Relaxed point defects in CuSbS2 (Pnma)

Each is one defect in a periodic cell, named by the atoms that it adds and removes. Nearby atoms may have rearranged, and its site needn't be the most stable one. Unless it was free, the lattice is the bulk crystal's, which may come from another functional.

One S vacancy (Cu16S31Sb16, charge +2), loosely relaxed in r2SCAN+rVV10:
63
Lattice="6.0455 -7.5446 0 6.0455 7.5446 0 0 0 14.4093" pbc="T T T"
Sb 4.663 -4.707 0.911
Sb 4.678 -0.968 0.896
Sb 10.711 -0.948 0.91
Sb 4.677 2.856 0.894
S 8.305 -0.959 1.407
S 8.3 2.849 1.421
S 8.343 -4.616 1.481
S 2.301 -1.05 1.484
Cu 1.417 0.939 1.826
Cu 7.551 0.94 2.418
S 5.337 -6.601 2.547
S 5.259 0.943 2.52
S 5.298 -2.828 2.566
Cu 7.574 -2.767 2.607
S 5.286 4.715 2.567
Cu 7.561 4.661 2.621
S 8.358 0.943 4.57
Cu 4.536 -2.824 4.702
Cu 5.092 0.933 4.685
Cu 10.639 0.949 4.699
Cu 4.535 4.705 4.705
S 8.3 -2.833 4.754
S 8.302 4.713 4.761
S 5.26 -4.699 5.8
S 5.298 -0.965 5.82
S 11.303 -0.958 5.793
S 5.294 2.836 5.816
Sb 7.732 -0.873 6.264
Sb 7.727 2.754 6.27
Sb 7.558 -4.572 6.514
Sb 1.509 -1.09 6.509
Sb 4.34 -2.849 8.106
Sb 4.412 0.939 8.059
Sb 4.35 4.726 8.106
Sb 10.414 0.941 8.155
S 6.844 -2.872 8.506
S 6.849 4.763 8.509
S 6.811 0.941 8.613
S 6.77 -6.598 8.678
Cu 7.579 -4.705 9.709
S 3.813 -0.962 9.746
Cu 7.536 -0.951 9.699
Cu 1.535 -0.947 9.709
S 3.813 2.843 9.747
Cu 7.53 2.835 9.697
S 3.763 -4.694 9.781
S 9.813 -0.971 9.777
S 6.785 -4.675 11.839
S 6.779 -0.979 11.832
S 6.779 2.861 11.832
S 6.782 6.557 11.837
Cu 4.507 -4.714 11.926
Cu 4.505 -0.947 11.92
Cu 10.549 -0.949 11.924
Cu 4.506 2.829 11.921
S 3.774 -2.83 13.009
S 9.82 -2.831 13.009
S 3.748 0.941 12.964
S 9.819 0.942 12.99
Sb 1.332 0.939 13.403
Sb 7.399 0.941 13.433
Sb 7.427 -2.83 13.568
Sb 7.426 4.71 13.568

One S vacancy (Cu16S31Sb16, charge -2), loosely relaxed in r2SCAN+rVV10:
63
Lattice="6.0455 -7.5446 0 6.0455 7.5446 0 0 0 14.4093" pbc="T T T"
Sb 4.643 -4.728 0.911
Sb 4.654 2.834 0.88
Sb 4.68 -0.985 0.955
Sb 10.686 -0.956 0.957
S 2.275 -1.019 1.442
S 8.267 -0.906 1.41
S 8.267 2.792 1.377
S 8.318 -4.604 1.462
Cu 1.413 0.959 1.888
Cu 7.541 4.64 2.494
S 5.316 -6.598 2.592
S 5.271 -2.882 2.607
Cu 7.542 -2.725 2.594
S 5.201 0.936 2.574
Cu 7.496 0.952 2.587
S 5.272 4.685 2.57
S 8.275 4.707 4.609
S 8.3 -2.913 4.696
S 8.272 0.897 4.712
Cu 10.581 0.873 4.722
Cu 4.515 4.693 4.726
Cu 4.475 -2.966 4.765
Cu 5.09 0.874 4.78
S 5.309 -1.086 5.78
S 5.337 6.538 5.77
S 5.203 2.786 5.874
S 5.149 -4.817 5.967
Sb 7.749 -1.184 6.32
Sb 1.716 -1.031 6.286
Sb 1.791 2.002 6.322
Sb 7.771 2.707 6.491
Sb 10.326 1.187 7.823
Sb 4.434 1.174 7.877
Sb 4.332 -2.667 8.155
Sb 4.342 4.886 8.247
S 6.914 -6.446 8.489
S 7.035 1.023 8.456
S 6.785 -2.731 8.598
S 6.718 4.719 8.806
Cu 1.539 -0.841 9.511
S 3.82 -4.633 9.737
Cu 7.542 -4.576 9.699
Cu 7.557 -0.914 9.714
S 3.767 2.873 9.749
S 9.823 -0.858 9.831
S 3.797 -0.836 9.765
Cu 7.577 2.84 9.759
S 6.78 -4.654 11.82
S 0.764 -0.907 11.76
S 6.785 -0.893 11.849
Cu 4.498 -4.718 11.904
Cu 4.507 -0.938 11.916
Cu 4.514 2.829 11.893
S 6.795 2.819 11.868
Cu 10.579 -0.937 11.95
S 3.778 -2.827 13.013
S 3.76 0.956 13.027
S 9.819 0.956 13.033
S 3.797 4.709 13.042
Sb 1.336 0.957 13.394
Sb 7.424 -2.775 13.502
Sb 7.399 0.964 13.537
Sb 7.413 4.755 13.462

One S vacancy (Cu16S31Sb16, charge -1, atomic moments summing to 0.6 μB), loosely relaxed in r2SCAN+rVV10:
63
Lattice="6.0455 -7.5446 0 6.0455 7.5446 0 0 0 14.4093" pbc="T T T"
Sb 4.648 -4.733 0.908
Sb 4.682 -0.982 0.945
Sb 10.698 -0.958 0.934
Sb 4.668 2.828 0.906
S 8.287 -0.923 1.421
S 8.276 2.803 1.4
S 8.335 -4.609 1.469
S 2.292 -1.027 1.482
Cu 1.404 0.957 1.867
S 5.315 -6.605 2.574
S 5.287 -2.871 2.591
Cu 7.564 -2.744 2.603
S 5.239 0.936 2.584
Cu 7.536 0.945 2.586
Cu 7.56 4.643 2.558
S 5.286 4.699 2.578
S 8.307 -2.954 4.716
S 8.295 0.903 4.718
Cu 10.572 0.898 4.728
Cu 4.521 4.704 4.73
S 8.321 4.698 4.671
Cu 4.533 -2.98 4.758
Cu 5.113 0.901 4.777
S 5.292 -1.066 5.794
S 5.328 6.556 5.805
S 5.272 -4.826 5.916
S 5.244 2.812 5.886
Sb 7.718 -1.19 6.327
Sb 1.722 -0.908 6.251
Sb 1.728 2.149 6.263
Sb 7.737 2.77 6.398
Sb 10.349 1.113 7.936
Sb 4.417 1.106 8.005
Sb 4.353 -2.717 8.125
Sb 4.355 4.848 8.168
S 6.831 -6.469 8.497
S 6.896 1.004 8.548
S 6.79 -2.754 8.596
S 6.736 4.717 8.717
Cu 1.516 -0.841 9.494
S 3.783 -4.658 9.748
Cu 7.535 -4.633 9.683
S 3.771 -0.856 9.749
Cu 7.54 -0.914 9.713
S 9.812 -0.852 9.773
Cu 7.544 2.845 9.752
S 3.757 2.873 9.762
S 6.774 -4.648 11.818
S 0.754 -0.922 11.752
Cu 4.494 -4.715 11.906
Cu 4.509 -0.935 11.902
S 6.789 -0.899 11.854
Cu 10.566 -0.934 11.907
Cu 4.509 2.83 11.904
S 6.79 2.835 11.877
S 3.772 -2.82 13.001
S 9.828 -2.818 13.008
S 3.747 0.951 13
S 9.816 0.951 13.019
Sb 1.322 0.962 13.386
Sb 7.422 -2.778 13.528
Sb 7.404 0.968 13.535
Sb 7.413 4.761 13.498

One Cu vacancy (Cu15S32Sb16, charge -1), loosely relaxed in r2SCAN+rVV10:
63
Lattice="6.0455 -7.5446 0 6.0455 7.5446 0 0 0 14.4093" pbc="T T T"
Sb 4.661 -0.966 0.855
Sb 4.66 2.862 0.854
Sb 4.69 -4.763 0.955
Sb 10.739 -0.885 0.953
S 8.317 -4.696 1.319
S 2.272 -0.956 1.318
S 8.324 -0.938 1.432
S 8.32 2.819 1.437
Cu 7.588 -2.84 2.486
S 5.245 0.948 2.526
Cu 7.524 0.937 2.499
Cu 7.598 4.731 2.486
S 5.354 -6.597 2.566
S 5.308 -2.83 2.555
S 5.316 4.722 2.552
S 2.283 -2.803 4.638
S 8.332 -2.849 4.635
S 2.21 0.947 4.592
S 8.324 0.946 4.641
Cu 4.562 -2.83 4.708
Cu 4.494 0.942 4.688
Cu 10.609 0.937 4.68
Cu 4.566 4.722 4.704
S 5.292 -4.717 5.804
S 5.296 -0.934 5.779
S 5.293 2.821 5.774
S 5.295 6.602 5.809
Sb 7.715 -4.758 6.274
Sb 1.673 -0.89 6.275
Sb 7.699 -0.949 6.28
Sb 7.696 2.842 6.281
Sb 4.394 -2.832 8.12
Sb 4.383 0.943 8.105
Sb 10.441 0.941 8.095
Sb 4.395 4.718 8.123
S 6.795 -6.602 8.623
S 6.788 -2.83 8.641
S 6.797 0.943 8.587
S 6.79 4.718 8.643
Cu 7.515 -4.721 9.742
Cu 1.478 -0.939 9.742
Cu 7.533 -0.934 9.699
Cu 7.527 2.818 9.702
S 3.758 -0.933 9.762
S 9.814 -0.932 9.763
S 3.751 2.819 9.761
S 9.808 2.82 9.758
S 6.793 -0.943 11.845
S 6.789 2.832 11.848
Cu 4.522 -4.726 11.908
S 6.806 -4.733 11.911
S 0.767 -0.923 11.911
Cu 4.515 -0.936 11.91
Cu 10.575 -0.928 11.912
Cu 4.51 2.822 11.91
S 3.787 -2.836 12.96
S 3.774 0.943 13.009
S 9.813 0.945 12.997
S 3.787 4.726 12.958
Sb 7.391 0.942 13.452
Sb 7.453 -2.863 13.57
Sb 1.383 0.944 13.639
Sb 7.455 4.748 13.571

One Sb vacancy (Cu16S32Sb15, charge -3), loosely relaxed in r2SCAN+rVV10:
63
Lattice="6.0455 -7.5446 0 6.0455 7.5446 0 0 0 14.4093" pbc="T T T"
Sb 4.607 -0.846 0.694
Sb 4.606 2.747 0.696
Sb 4.702 -4.686 0.949
Sb 10.75 -0.961 0.948
S 8.31 -4.69 1.404
S 2.263 -0.953 1.398
S 8.353 -0.936 1.462
S 8.35 2.833 1.468
Cu 1.556 0.95 2.389
Cu 7.597 -2.836 2.494
S 5.296 0.948 2.453
Cu 7.582 0.947 2.486
Cu 7.599 4.744 2.494
S 5.329 -6.598 2.577
S 5.312 -2.842 2.556
S 5.313 4.737 2.551
S 2.265 0.945 4.604
Cu 4.555 0.943 4.616
S 8.321 0.944 4.645
S 2.281 -2.825 4.657
Cu 4.566 -2.835 4.694
S 8.332 -2.83 4.656
Cu 10.606 0.946 4.705
Cu 4.573 4.731 4.691
S 5.297 -4.713 5.83
S 5.3 -0.926 5.761
S 5.299 2.815 5.757
S 5.299 6.605 5.83
Sb 7.716 -4.724 6.307
Sb 1.674 -0.931 6.305
Sb 7.695 -0.944 6.308
Sb 7.692 2.832 6.307
Sb 4.392 -2.809 8.15
Sb 4.362 0.939 8.133
Sb 10.462 0.945 8.099
Sb 4.389 4.689 8.145
S 6.811 -2.846 8.604
S 0.764 0.937 8.635
S 6.783 0.945 8.603
S 6.808 4.725 8.596
Cu 7.537 -0.946 9.698
Cu 7.538 2.833 9.702
Cu 7.511 -4.716 9.801
Cu 1.463 -0.97 9.802
S 9.814 -0.951 9.758
S 3.756 -0.915 9.821
S 3.755 2.796 9.814
S 9.816 2.836 9.768
S 6.824 -0.962 11.842
S 6.806 2.849 11.842
S 6.778 -4.828 11.924
Cu 4.526 -4.657 11.938
Cu 10.563 -1.01 11.931
S 0.725 -0.833 11.92
Cu 4.554 -0.836 11.962
Cu 4.532 2.715 11.958
S 9.811 0.939 12.93
S 3.737 -2.766 12.955
S 3.732 4.652 12.957
S 3.78 0.94 13.254
Sb 7.339 -3.03 13.408
Sb 7.431 0.945 13.444
Sb 7.34 4.915 13.405

One interstitial S atom (Cu16S33Sb16, charge -2), relaxed in r2SCAN+rVV10:
65
Lattice="6.0455 -7.5446 0 6.0455 7.5446 0 0 0 14.4093" pbc="T T T"
Sb 4.482 -4.684 0.954
Sb 4.712 -0.929 0.962
Sb 10.798 -0.861 0.971
Sb 4.709 2.845 1.136
S 2.303 -0.981 1.407
S 8.396 -0.842 1.447
S 8.166 2.833 1.549
Cu 7.526 -2.872 1.774
S 2.606 2.817 2.273
Cu 1.537 0.869 2.377
S 5.333 -2.819 2.565
Cu 7.601 4.792 2.591
S 5.326 -6.534 2.65
S 5.38 0.835 2.686
Cu 7.642 0.901 2.661
S 5.344 4.843 2.657
S 2.302 -2.856 4.699
Cu 4.584 -2.822 4.708
S 8.229 -2.762 4.707
S 2.228 0.847 4.71
Cu 4.52 0.889 4.785
S 8.352 0.929 4.774
Cu 10.634 0.944 4.8
Cu 4.468 4.747 4.758
S 5.248 2.83 5.8
S 5.318 -4.692 5.862
S 5.29 -0.964 5.906
S 5.289 6.571 5.862
Sb 7.753 -4.717 6.284
Sb 7.662 2.841 6.349
Sb 1.666 -0.961 6.41
Sb 7.716 -0.971 6.417
Sb 4.354 -2.826 8.112
Sb 4.353 0.9 8.131
Sb 10.372 0.907 8.074
Sb 4.357 4.705 8.135
S 0.726 0.788 8.444
S 6.751 0.993 8.595
S 6.757 -2.796 8.688
S 6.742 4.681 8.67
Cu 7.557 -4.832 9.347
Cu 1.458 -0.984 9.734
Cu 7.492 -0.831 9.743
S 9.747 2.821 9.723
S 3.738 -0.96 9.816
S 9.781 -0.937 9.81
S 3.757 2.807 9.794
Cu 7.485 2.818 9.771
S 6.54 -5.267 11.384
Cu 4.415 -4.702 11.885
S 0.822 -0.927 11.894
Cu 10.634 -0.924 11.913
S 6.61 -0.715 11.86
S 6.813 2.786 11.922
Sb 7.975 -2.98 12.029
Cu 4.519 2.845 11.954
Cu 4.35 -0.858 12.063
S 3.735 -2.86 13.044
S 9.776 0.925 13.002
S 3.672 1.079 13.126
S 4.136 4.765 13.258
Sb 1.22 1.26 13.512
Sb 7.331 4.75 13.471
Sb 7.404 0.876 13.648
S 6.938 -3.621 14.096

One interstitial S atom (Cu16S33Sb16, charge -1, atomic moments summing to 0.8 μB), loosely relaxed in r2SCAN+rVV10:
65
Lattice="6.0455 -7.5446 0 6.0455 7.5446 0 0 0 14.4093" pbc="T T T"
Sb 4.502 -4.683 0.931
Sb 4.705 -0.917 0.946
Sb 10.787 -0.869 0.964
Sb 4.732 2.845 1.121
S 2.299 -0.978 1.425
S 8.366 -0.822 1.424
S 8.179 2.836 1.548
Cu 7.546 -2.869 1.768
S 2.579 2.786 2.205
Cu 1.498 0.857 2.42
S 5.291 -6.54 2.644
S 5.323 -2.812 2.563
Cu 7.591 4.789 2.601
S 5.341 0.85 2.693
Cu 7.601 0.911 2.658
S 5.332 4.833 2.657
S 2.302 -2.846 4.708
Cu 4.582 -2.826 4.712
S 8.24 -2.763 4.688
S 2.234 0.85 4.713
Cu 4.521 0.903 4.806
S 8.349 0.932 4.763
Cu 10.629 0.945 4.801
Cu 4.475 4.737 4.762
S 5.258 2.837 5.813
S 5.309 -4.693 5.868
S 5.285 -0.966 5.894
S 5.28 6.576 5.862
Sb 7.741 -4.708 6.279
Sb 1.648 -0.963 6.393
Sb 7.704 -0.965 6.395
Sb 7.668 2.837 6.353
Sb 4.362 -2.83 8.113
Sb 4.362 0.899 8.135
Sb 10.388 0.91 8.092
Sb 4.358 4.704 8.143
S 0.728 0.797 8.48
S 6.763 0.983 8.581
S 6.765 -2.801 8.682
S 6.744 4.676 8.664
Cu 7.525 -4.836 9.406
Cu 1.469 -0.998 9.725
Cu 7.484 -0.839 9.734
Cu 7.493 2.808 9.75
S 9.754 2.817 9.727
S 3.742 -0.964 9.809
S 9.774 -0.938 9.813
S 3.739 2.803 9.797
S 6.551 -5.18 11.468
Cu 4.4 -4.709 11.89
S 0.815 -0.93 11.88
Cu 10.624 -0.906 11.917
S 6.63 -0.725 11.859
S 6.812 2.8 11.898
Cu 4.519 2.853 11.942
Cu 4.378 -0.865 12.039
Sb 8.037 -2.947 12.051
S 3.733 -2.848 13.033
S 9.775 0.928 13.018
S 3.688 1.064 13.099
S 4.172 4.767 13.287
Sb 1.24 1.152 13.508
Sb 7.345 4.736 13.487
Sb 7.382 0.897 13.613
S 6.991 -3.63 14.119

One interstitial Cu atom (Cu17S32Sb16, charge +1), loosely relaxed in r2SCAN+rVV10:
65
Lattice="6.0455 -7.5446 0 6.0455 7.5446 0 0 0 14.4093" pbc="T T T"
Sb 4.686 -4.71 0.881
Sb 4.695 -0.948 0.903
Sb 10.788 -0.947 0.862
Sb 4.685 2.819 0.883
S 2.285 -0.942 1.404
S 8.367 -0.94 1.437
S 2.278 2.809 1.375
S 8.326 2.854 1.377
S 5.321 -6.605 2.534
Cu 7.565 -2.908 2.488
Cu 1.553 0.945 2.499
Cu 7.562 1.024 2.487
S 5.318 4.712 2.537
Cu 7.595 4.721 2.499
S 5.293 -2.838 2.557
S 5.295 0.945 2.554
Cu 8.682 -0.939 3.679
S 2.286 0.954 4.648
S 8.286 -2.915 4.704
S 2.274 -2.831 4.65
Cu 4.556 -2.834 4.722
Cu 10.569 0.892 4.661
Cu 4.569 0.952 4.718
S 8.292 1.033 4.71
Cu 4.516 4.775 4.662
S 5.254 -4.747 5.797
S 5.276 -0.943 5.803
S 5.254 2.869 5.795
S 5.293 6.604 5.807
Sb 1.68 -0.934 6.226
Sb 7.613 -4.825 6.43
Sb 7.649 -0.935 6.399
Sb 7.612 2.951 6.435
Sb 4.355 -2.826 8.107
Sb 4.354 0.935 8.105
Sb 10.395 0.942 8.098
Sb 4.343 4.711 8.096
S 6.765 -6.593 8.607
S 6.773 -2.831 8.602
S 6.772 0.937 8.597
S 6.763 4.697 8.608
Cu 7.522 -4.719 9.703
Cu 1.474 -0.948 9.67
Cu 7.529 -0.946 9.692
Cu 7.52 2.82 9.704
S 3.746 -0.944 9.755
S 9.804 -0.944 9.759
S 3.753 2.824 9.756
S 9.796 2.829 9.755
S 6.772 -4.726 11.842
S 6.77 -0.95 11.824
S 6.772 2.824 11.844
S 6.784 6.595 11.833
Cu 4.494 -4.727 11.904
Cu 4.498 -0.95 11.907
Cu 10.554 -0.949 11.905
Cu 4.495 2.823 11.906
S 3.773 -2.837 12.988
S 9.808 -2.83 12.991
S 3.772 0.937 12.989
S 9.808 0.933 12.995
Sb 7.393 -2.853 13.455
Sb 1.375 0.925 13.495
Sb 7.393 0.951 13.456
Sb 7.422 4.719 13.496

One interstitial Sb atom (Cu16S32Sb17, charge +3), relaxed in r2SCAN+rVV10:
65
Lattice="6.0455 -7.5446 0 6.0455 7.5446 0 0 0 14.4093" pbc="T T T"
Sb 10.592 -0.934 0.115
Sb 4.682 -0.944 0.907
Sb 4.694 -4.663 0.956
Sb 4.69 2.774 0.968
S 8.226 -0.953 1.156
S 2.275 -0.953 1.395
S 2.273 2.827 1.406
S 8.326 2.818 1.401
S 5.348 -6.569 2.503
Cu 7.569 -2.876 2.541
Cu 1.571 0.94 2.499
Cu 7.601 0.964 2.53
S 5.356 4.653 2.528
Cu 7.626 4.706 2.501
S 5.3 -2.805 2.589
S 5.321 0.907 2.588
Sb 9.719 -0.973 3.348
S 2.29 -2.859 4.662
S 8.316 -2.908 4.728
Cu 4.564 -2.825 4.727
S 2.285 0.929 4.659
Cu 4.56 0.919 4.717
S 8.33 0.98 4.726
Cu 10.705 1.061 4.775
Cu 4.638 4.555 4.797
S 5.279 -0.952 5.842
S 5.352 6.578 5.827
S 5.307 -4.665 5.883
S 5.306 2.738 5.897
Sb 1.743 -0.968 6.27
Sb 7.686 -4.85 6.426
Sb 7.689 2.913 6.424
Sb 7.631 -0.962 6.49
Sb 4.363 -2.835 8.143
Sb 4.366 0.904 8.145
Sb 10.413 0.95 8.098
Sb 4.364 4.656 8.106
S 6.786 -2.838 8.621
S 0.746 0.921 8.575
S 6.787 0.919 8.62
S 6.791 4.709 8.584
Cu 7.527 -4.754 9.665
Cu 1.484 -0.955 9.692
Cu 7.526 -0.96 9.705
S 9.805 -0.961 9.714
Cu 7.532 2.83 9.66
S 3.751 -0.965 9.795
S 3.757 2.809 9.783
S 9.807 2.8 9.774
S 6.803 -4.747 11.816
S 0.771 -0.952 11.84
S 6.749 -0.954 11.821
Cu 10.586 -0.952 11.814
S 6.805 2.834 11.813
Cu 4.541 -4.672 11.898
Cu 4.475 -0.96 11.95
Cu 4.545 2.757 11.909
S 9.774 -2.849 12.91
S 9.766 0.945 12.911
S 3.779 -2.853 13.031
S 3.782 0.934 13.031
Sb 7.321 -2.865 13.43
Sb 7.307 0.954 13.431
Sb 1.384 0.939 13.52
Sb 7.425 4.694 13.526

S in place of one Cu atom (Cu15S33Sb16, charge +1), loosely relaxed in r2SCAN+rVV10:
64
Lattice="6.0455 -7.5446 0 6.0455 7.5446 0 0 0 14.4093" pbc="T T T"
Sb 4.636 -4.566 0.735
Sb 4.793 2.877 0.741
Sb 4.754 -0.895 0.829
Sb 10.813 -0.957 0.943
S 8.444 -4.495 1.083
S 2.348 -1.047 1.214
S 8.42 -0.924 1.429
S 8.356 2.857 1.403
Cu 7.577 0.948 2.422
S 5.328 -2.793 2.484
Cu 7.619 -2.8 2.467
S 5.287 0.993 2.5
S 5.352 4.676 2.526
Cu 7.639 4.734 2.506
S 11.204 0.916 2.823
S 1.12 1.386 2.967
S 8.288 -2.904 4.638
Cu 4.523 -2.848 4.63
Cu 4.449 0.923 4.594
S 8.278 0.893 4.599
Cu 4.523 4.661 4.647
S 8.288 4.654 4.682
S 2.137 0.863 4.778
Cu 10.517 0.905 5
S 5.218 -0.95 5.726
S 5.265 -4.677 5.842
S 5.218 2.776 5.776
S 5.255 6.482 5.866
Sb 7.63 -0.987 6.226
Sb 7.633 2.703 6.264
Sb 7.641 -4.686 6.448
Sb 1.578 -1.188 6.5
Sb 4.357 -2.854 8.092
Sb 4.348 0.92 8.125
Sb 10.394 0.931 8.146
Sb 4.34 4.713 8.086
S 6.768 -6.603 8.636
S 6.78 -2.842 8.585
S 6.771 0.938 8.557
S 6.78 4.728 8.59
Cu 7.548 -0.93 9.623
Cu 7.531 -4.718 9.724
Cu 1.485 -0.941 9.735
Cu 7.516 2.798 9.66
S 3.763 -0.986 9.781
S 9.825 -0.964 9.77
S 3.769 2.817 9.762
S 9.796 2.827 9.766
S 6.837 -0.921 11.763
S 6.832 2.873 11.809
Cu 4.594 -4.746 11.872
S 6.876 -4.708 11.899
Cu 4.573 -0.954 11.909
S 0.848 -0.916 11.921
Cu 10.663 -0.91 11.893
Cu 4.561 2.838 11.905
S 3.885 4.774 12.945
S 3.891 -2.892 13.018
S 3.834 0.941 12.978
S 9.866 0.947 12.964
Sb 7.434 0.957 13.355
Sb 7.524 -2.79 13.505
Sb 1.447 0.973 13.609
Sb 7.504 4.761 13.587

S in place of one Sb atom (Cu16S33Sb15, charge +1), loosely relaxed in r2SCAN+rVV10:
64
Lattice="6.0455 -7.5446 0 6.0455 7.5446 0 0 0 14.4093" pbc="T T T"
Sb 4.715 -4.7 0.869
Sb 10.728 -0.898 0.896
Sb 4.626 -0.911 0.979
Sb 4.632 2.842 0.965
S 8.279 -4.724 1.404
S 8.316 2.877 1.382
S 2.235 -0.959 1.461
S 8.338 -0.92 1.452
Cu 7.602 -2.822 2.493
Cu 1.503 0.95 2.482
Cu 7.596 0.975 2.497
S 5.277 -6.559 2.555
S 5.318 -2.81 2.552
S 5.323 0.956 2.606
S 5.302 4.707 2.561
Cu 7.584 4.711 2.573
S 8.327 -2.8 4.643
S 2.286 0.953 4.621
S 2.294 -2.82 4.684
Cu 4.573 -2.824 4.7
Cu 10.6 0.947 4.714
Cu 4.563 0.966 4.736
S 8.321 0.994 4.656
Cu 4.56 4.717 4.71
S 5.311 -4.711 5.758
S 5.3 -0.933 5.794
S 5.293 2.852 5.835
S 5.299 6.607 5.769
Sb 7.713 -4.692 6.276
Sb 1.654 -0.905 6.284
Sb 7.702 -0.926 6.313
Sb 7.708 2.839 6.334
Sb 4.395 -2.864 8.056
Sb 4.392 0.946 8.08
Sb 10.423 0.93 8.146
Sb 4.393 4.739 8.151
S 6.809 -2.803 8.535
S 6.788 -6.562 8.619
S 6.781 0.945 8.63
S 6.774 4.741 8.708
Cu 7.522 -4.672 9.723
S 3.762 -0.982 9.692
Cu 1.478 -0.881 9.714
Cu 7.535 -0.945 9.697
S 3.753 2.82 9.749
Cu 7.49 2.82 9.732
S 9.776 2.828 9.75
S 9.821 -0.928 9.823
S 6.687 -4.575 11.762
Cu 4.507 -1.008 11.827
S 6.777 -0.969 11.837
Cu 4.475 -4.713 11.901
S 0.842 -0.894 11.893
Cu 4.483 2.804 11.891
S 6.765 2.79 11.911
Cu 10.646 -0.877 11.958
S 3.63 0.836 12.799
S 3.76 -2.841 13.001
S 9.806 0.957 13.039
S 3.804 4.711 12.979
S 1.623 0.65 13.068
Sb 7.417 -2.954 13.449
Sb 7.378 0.84 13.492
Sb 7.468 4.597 13.671

Cu in place of one S atom (Cu17S31Sb16, charge +1), relaxed in r2SCAN+rVV10:
64
Lattice="6.0455 -7.5446 0 6.0455 7.5446 0 0 0 14.4093" pbc="T T T"
Sb 4.658 -4.714 0.919
Sb 4.663 -0.939 0.915
Sb 10.707 -0.94 0.919
Sb 4.661 2.833 0.915
S 8.301 -4.717 1.406
S 8.295 -0.965 1.411
S 2.257 -0.939 1.403
S 8.293 2.838 1.419
Cu 7.582 -2.837 2.521
Cu 1.523 0.944 2.497
Cu 7.558 0.932 2.454
Cu 7.595 4.723 2.517
S 5.288 -6.6 2.563
S 5.297 -2.834 2.565
S 5.279 0.945 2.558
S 5.308 4.724 2.565
S 2.279 0.947 4.643
S 8.301 0.946 4.609
S 8.328 -2.852 4.667
S 2.287 -2.797 4.666
Cu 4.553 -2.815 4.706
Cu 4.556 0.94 4.729
Cu 10.568 0.939 4.714
Cu 4.547 4.704 4.701
S 5.262 -4.728 5.796
S 5.319 -0.951 5.799
S 11.308 -0.936 5.798
S 5.314 2.837 5.796
Sb 7.642 -4.782 6.331
Sb 1.594 -0.867 6.326
Sb 7.742 -0.925 6.288
Sb 7.738 2.822 6.284
Sb 4.468 0.942 8.002
Sb 4.326 -2.845 8.127
Sb 10.665 0.941 8.137
Sb 4.327 4.737 8.128
Cu 1.155 0.94 8.471
S 6.77 -2.835 8.563
S 6.82 0.946 8.608
S 6.771 4.718 8.564
Cu 7.521 -0.973 9.693
S 3.778 -0.915 9.746
S 9.807 -0.926 9.748
S 3.781 2.802 9.745
S 9.825 2.816 9.748
Cu 7.543 2.858 9.689
Cu 7.624 -4.451 9.84
Cu 1.578 -1.222 9.853
S 6.723 -4.749 11.844
S 6.765 -0.955 11.84
S 6.768 2.842 11.831
Cu 4.45 -4.706 11.914
Cu 4.493 -0.943 11.912
Cu 10.495 -0.945 11.91
Cu 4.495 2.828 11.911
S 6.723 6.634 11.85
S 3.74 -2.82 12.993
S 9.789 -2.832 12.988
S 3.755 0.944 12.991
S 9.778 0.947 12.992
Sb 7.394 -2.829 13.502
Sb 1.362 0.944 13.518
Sb 7.377 0.945 13.473
Sb 7.391 4.708 13.505

Cu in place of one S atom (Cu17S31Sb16, charge -1), relaxed in r2SCAN+rVV10:
64
Lattice="6.0455 -7.5446 0 6.0455 7.5446 0 0 0 14.4093" pbc="T T T"
Sb 4.687 -4.721 0.892
Sb 4.676 -0.942 0.92
Sb 10.733 -0.933 0.892
Sb 4.672 2.837 0.924
S 8.304 -0.92 1.33
S 8.304 2.814 1.332
S 8.319 -4.704 1.437
S 2.276 -0.951 1.434
S 5.326 -2.843 2.538
Cu 7.603 -2.775 2.49
Cu 1.534 0.944 2.493
Cu 7.6 0.948 2.493
S 5.324 4.734 2.545
Cu 7.601 4.672 2.493
S 5.294 -6.6 2.572
S 5.324 0.945 2.564
S 2.354 -2.924 4.591
S 8.395 -2.732 4.591
S 2.353 0.944 4.635
S 8.373 0.948 4.617
Cu 4.618 -2.891 4.707
Cu 4.638 0.934 4.728
Cu 4.613 4.776 4.714
Cu 10.653 0.95 4.784
S 5.378 -4.737 5.831
S 5.334 -0.975 5.795
S 5.331 2.85 5.791
S 5.376 6.628 5.829
Sb 7.785 -0.975 6.211
Sb 7.782 2.866 6.213
Sb 7.757 -4.967 6.464
Sb 1.711 -0.69 6.461
Sb 4.459 0.946 8.022
Sb 4.316 -2.883 8.082
Sb 4.318 4.768 8.082
Sb 10.429 0.944 8.224
Cu 0.848 0.945 8.331
S 6.725 -2.88 8.598
S 6.728 4.762 8.594
S 6.768 0.943 8.711
Cu 7.426 -1.012 9.706
S 3.769 -0.946 9.723
S 3.757 2.833 9.725
Cu 7.433 2.893 9.705
Cu 7.579 -4.528 9.81
Cu 1.551 -1.145 9.804
S 9.695 -0.98 9.785
S 9.7 2.868 9.786
S 6.709 -4.767 11.842
S 6.722 6.648 11.833
Cu 4.438 -4.702 11.907
S 6.741 -0.962 11.876
Cu 10.495 -0.956 11.9
Cu 4.467 -0.944 11.896
Cu 4.464 2.831 11.894
S 6.74 2.845 11.873
S 3.731 -2.814 13.002
S 9.778 -2.839 12.999
S 3.739 0.944 12.98
S 9.776 0.941 12.978
Sb 7.375 -2.835 13.5
Sb 1.348 0.941 13.519
Sb 7.389 0.942 13.537
Sb 7.373 4.715 13.5
